Crystal record: Li5AlN2Te (P4/mmm)

Li5AlN2Te was derived from Li5GaN2Te (P4/mmm; itself a randomly generated crystal) by replacing Ga by Al.

We optimised the atoms and lattice with plane-wave LDA in VASP, keeping the symmetry. We then ran the hybrid HSE06 (VASP) and rSCAN (VASP) on the result. For comparison we relaxed it with the machine-learned potential PET-OMat-S.

Computing times, on virtual CPUs of a shared server
Method | k-points | One run
LDA (VASP) | 8×8×5 | 84 s on 1 CPU
rSCAN (VASP) | 8×8×5 | 5.5 min on 1 CPU
HSE06 (VASP) | 5×5×3 | 6.9 min on 2 CPUs
PET-OMat-S | n/a | under 1 s on 1 CPU
One run is the wall time to compute the 9-atom cell from scratch, at fixed geometry with those k-points, plus any analysis of its bands, orbitals and charges, which differs between methods.

The HSE06 k-mesh misses a band edge, which was reached by a step of 0.32 eV along the LDA bands. Spin-orbit coupling is left out of the properties listed below, though the crystal holds Te.

{"space_group": "P4/mmm (No. 123)", "abc_angstrom": [4.191, 4.191, 7.36], "angles": [90, 90, 90], "sites": [["Li", "4i", 0, 0.5, 0.2484], ["Li", "1d", 0.5, 0.5, 0.5], ["N", "2h", 0.5, 0.5, 0.2502], ["Al", "1c", 0.5, 0.5, 0], ["Te", "1a", 0, 0, 0]]}

Al has 2 N at 1.84 and 4 Te at 2.96 Å.

Property | Method and value
Band gap (eV) | LDA gives 0.50, HSE06 gives 1.32, rSCAN gives 0.81
Formation energy (eV/atom) | LDA gives −0.738, PET-OMat-S gives −0.618
Volume per atom (Å³) | LDA gives 14.37, PET-OMat-S gives 15.50
Bulk modulus (GPa) | LDA gives 48, PET-OMat-S gives 39
Harmonic-mean electron mass (m_e) | LDA gives 0.243, rSCAN gives 0.271
Harmonic-mean hole mass (m_e) | LDA gives 0.54, rSCAN gives 0.60

In LDA the gap is direct; the valence edge is mainly N p and Te p.

At 0 K, LDA finds no imaginary vibration at the zone centre.